Relaxed surfaces of MnCuO2 (C2/m)

Miller indices refer to the conventional cell with roughly a = 5.6 Å, b = 2.9 Å, c = 5.9 Å, beta = 104.0°. A slab's termination, or an adsorbate's site, needn't be the most stable one. Unless it was free, the lattice is the bulk crystal's, which may come from another functional.

A (100) slab with H2O added as an adsorbate (12 Cu, 2 H, 12 Mn and 25 O atoms), relaxed in r2SCAN+U with the first 16 atoms held:
51
Lattice="5.7646 5.8698 0 -5.8142 5.8698 0 0 0 20.7518" pbc="T T F"
O -2.906 3.982 5.967
O -0.008 3.98 5.966
O 2.886 3.979 5.967
O -0.034 9.851 5.969
Mn -1.459 5.106 6.449
Mn 1.435 5.105 6.447
Mn 4.33 5.106 6.449
Cu -0.002 2.256 6.512
Mn -4.355 5.108 6.453
Cu -2.917 8.125 6.513
Cu -0.024 8.126 6.514
Cu 2.87 8.127 6.508
O 0.009 0.469 6.865
O -2.908 6.338 6.86
O -0.014 6.337 6.86
O 2.879 6.338 6.854
O -4.37 4.671 8.632
O -1.467 4.689 8.6
O 1.435 4.711 8.63
O 4.313 4.713 8.628
Mn -0.005 0.01 9.109
Cu -1.458 2.945 9.14
Cu 1.427 2.95 9.106
Mn -2.927 5.874 9.086
Mn -0.031 5.874 9.141
Cu -1.493 8.821 9.095
Mn 2.859 5.889 9.16
Cu 1.398 8.799 9.218
O -4.386 7.061 9.591
O -1.499 7.067 9.571
O 4.308 7.064 9.668
O 1.415 7.042 9.756
O -0.168 5.312 11.239
O -2.95 5.434 11.305
O 2.893 5.409 11.404
O -0.03 11.245 11.376
Cu -0.095 3.561 11.678
Cu 2.909 3.617 11.728
Mn -1.494 6.617 11.747
Cu -0.027 9.441 11.671
Cu -2.84 3.703 11.768
Mn -4.36 6.642 11.769
Mn 4.375 6.592 11.81
Mn 1.352 6.476 11.93
O -0.048 7.718 12.212
O 0.016 1.862 12.298
O -2.922 7.763 12.261
O 3.039 7.881 12.429
H 2.731 7.668 13.338
O 1.621 6.238 13.805
H 2.031 5.395 14.027

A (100) slab with H2O added as an adsorbate (12 Cu, 2 H, 12 Mn and 25 O atoms), relaxed in r2SCAN+U with the first 16 atoms held:
51
Lattice="5.7646 5.8698 0 -5.8142 5.8698 0 0 0 20.7518" pbc="T T F"
O -2.906 3.982 5.967
O -0.008 3.98 5.966
O 2.886 3.979 5.967
O -0.034 9.851 5.969
Mn -1.459 5.106 6.449
Mn 1.435 5.105 6.447
Mn 4.33 5.106 6.449
Cu -0.002 2.256 6.512
Mn -4.355 5.108 6.453
Cu -2.917 8.125 6.513
Cu -0.024 8.126 6.514
Cu 2.87 8.127 6.508
O 0.009 0.469 6.865
O -2.908 6.338 6.86
O -0.014 6.337 6.86
O 2.879 6.338 6.854
O -4.363 4.696 8.629
O -1.467 4.701 8.627
O 1.426 4.698 8.626
O 4.319 4.702 8.628
Mn -0.006 0.011 9.119
Cu -1.464 2.948 9.123
Cu 1.43 2.944 9.118
Mn -2.924 5.879 9.121
Mn -0.027 5.883 9.127
Mn 2.859 5.882 9.13
Cu -1.491 8.817 9.123
Cu 1.404 8.811 9.125
O -4.381 7.06 9.62
O -1.491 7.063 9.62
O 1.409 7.059 9.62
O 4.304 7.065 9.621
O -2.943 5.413 11.396
O -0.057 5.411 11.368
O 2.864 5.411 11.37
O -0.067 11.29 11.386
Cu -2.927 3.622 11.747
Cu -0.051 3.626 11.725
Cu 2.881 3.623 11.716
Cu -0.06 9.498 11.72
Mn -1.494 6.647 11.793
Mn -4.39 6.65 11.791
Mn 4.293 6.654 11.78
Mn 1.394 6.612 11.876
O -0.026 1.905 12.286
O -2.947 7.776 12.287
O -0.061 7.779 12.276
O 2.852 7.769 12.313
H 1.835 4.857 14.084
O 1.437 5.737 14.08
H 2.054 6.306 14.553

A (100) slab with NH3 added as an adsorbate (12 Cu, 3 H, 12 Mn, 1 N and 24 O atoms), relaxed in r2SCAN+U with the first 16 atoms held:
52
Lattice="5.7646 5.8698 0 -5.8142 5.8698 0 0 0 20.7518" pbc="T T F"
O -2.906 3.982 5.967
O -0.008 3.98 5.966
O 2.886 3.979 5.967
O -0.034 9.851 5.969
Mn -1.459 5.106 6.449
Mn 1.435 5.105 6.447
Mn 4.33 5.106 6.449
Cu -0.002 2.256 6.512
Mn -4.355 5.108 6.453
Cu -2.917 8.125 6.513
Cu -0.024 8.126 6.514
Cu 2.87 8.127 6.508
O 0.009 0.469 6.865
O -2.908 6.338 6.86
O -0.014 6.337 6.86
O 2.879 6.338 6.854
O -4.367 4.702 8.629
O -1.469 4.693 8.626
O 1.43 4.701 8.627
O 4.32 4.698 8.628
Mn -0.014 0.014 9.138
Cu -1.465 2.938 9.128
Cu 1.431 2.948 9.125
Mn -2.926 5.879 9.116
Mn -0.03 5.878 9.115
Mn 2.87 5.884 9.129
Cu -1.49 8.813 9.119
Cu 1.401 8.818 9.125
O -4.377 7.065 9.622
O -1.487 7.058 9.618
O 1.402 7.063 9.618
O 4.301 7.058 9.627
O -2.937 5.41 11.386
O -0.05 5.409 11.385
O 2.833 5.406 11.373
O -0.052 11.274 11.367
Cu -2.933 3.617 11.728
Cu -0.031 3.616 11.728
Cu 2.837 3.618 11.72
Cu -0.035 9.485 11.708
Mn -4.391 6.647 11.777
Mn -1.497 6.643 11.784
Mn 1.397 6.647 11.775
Mn 4.293 6.591 11.92
O -0.011 1.899 12.305
O -2.944 7.768 12.287
O -0.054 7.768 12.286
O 2.825 7.769 12.298
N 4.332 5.752 14.121
H 4.66 4.794 14.194
H 3.418 5.797 14.557
H 4.956 6.342 14.659

A (100) slab with NH3 added as an adsorbate (12 Cu, 3 H, 12 Mn, 1 N and 24 O atoms), relaxed in r2SCAN+U with the first 16 atoms held:
52
Lattice="5.7646 5.8698 0 -5.8142 5.8698 0 0 0 20.7518" pbc="T T F"
O -2.906 3.982 5.967
O -0.008 3.98 5.966
O 2.886 3.979 5.967
O -0.034 9.851 5.969
Mn -1.459 5.106 6.449
Mn 1.435 5.105 6.447
Mn 4.33 5.106 6.449
Cu -0.002 2.256 6.512
Mn -4.355 5.108 6.453
Cu -2.917 8.125 6.513
Cu -0.024 8.126 6.514
Cu 2.87 8.127 6.508
O 0.009 0.469 6.865
O -2.908 6.338 6.86
O -0.014 6.337 6.86
O 2.879 6.338 6.854
O -4.367 4.704 8.63
O -1.468 4.695 8.628
O 1.429 4.702 8.626
O 4.321 4.699 8.628
Mn -0.014 0.015 9.138
Cu -1.464 2.94 9.129
Cu 1.432 2.95 9.127
Mn -2.926 5.88 9.117
Mn -0.03 5.879 9.115
Mn 2.871 5.886 9.127
Cu -1.491 8.815 9.122
Cu 1.402 8.82 9.127
O -4.377 7.066 9.622
O -1.487 7.06 9.618
O 1.403 7.065 9.618
O 4.302 7.06 9.623
O -2.936 5.413 11.387
O -0.049 5.412 11.386
O 2.835 5.409 11.371
O -0.052 11.277 11.373
Cu -2.934 3.62 11.73
Cu -0.029 3.619 11.73
Cu 2.838 3.62 11.713
Cu -0.034 9.489 11.716
Mn -4.389 6.65 11.778
Mn -1.495 6.646 11.785
Mn 1.398 6.649 11.776
Mn 4.294 6.594 11.923
O -0.009 1.901 12.303
O -2.943 7.772 12.287
O -0.053 7.77 12.288
O 2.826 7.772 12.302
N 4.296 5.792 14.13
H 4.296 4.784 14.237
H 3.48 6.158 14.608
H 5.112 6.158 14.608

A (100) slab (12 Cu, 12 Mn and 24 O atoms), relaxed in r2SCAN+U with the first 16 atoms held:
48
Lattice="5.7646 5.8698 0 -5.8142 5.8698 0 0 0 20.7518" pbc="T T F"
O -2.906 3.982 5.967
O -0.008 3.98 5.966
O 2.886 3.979 5.967
O -0.034 9.851 5.969
Mn -1.459 5.106 6.449
Mn 1.435 5.105 6.447
Mn 4.33 5.106 6.449
Cu -0.002 2.256 6.512
Mn -4.355 5.108 6.453
Cu -2.917 8.125 6.513
Cu -0.024 8.126 6.514
Cu 2.87 8.127 6.508
O 0.009 0.469 6.865
O -2.908 6.338 6.86
O -0.014 6.337 6.86
O 2.879 6.338 6.854
O -4.363 4.699 8.629
O -1.468 4.699 8.628
O 1.427 4.699 8.627
O 4.321 4.7 8.628
Mn -0.006 0.011 9.124
Cu -1.466 2.945 9.124
Cu 1.43 2.945 9.123
Mn -2.925 5.88 9.125
Mn -0.03 5.88 9.123
Mn 2.864 5.88 9.123
Cu -1.49 8.816 9.125
Cu 1.404 8.815 9.123
O -4.382 7.062 9.62
O -1.487 7.061 9.62
O 1.407 7.061 9.619
O 4.301 7.061 9.621
O -2.941 5.425 11.391
O -0.046 5.425 11.391
O 2.848 5.425 11.391
O -0.071 11.295 11.391
Cu -2.93 3.637 11.736
Cu -0.036 3.637 11.736
Cu 2.859 3.637 11.736
Cu -0.06 9.507 11.737
Mn -4.392 6.657 11.798
Mn -1.497 6.657 11.797
Mn 1.398 6.656 11.797
Mn 4.292 6.657 11.798
O -0.027 1.913 12.278
O -2.947 7.782 12.278
O -0.052 7.782 12.277
O 2.843 7.782 12.279
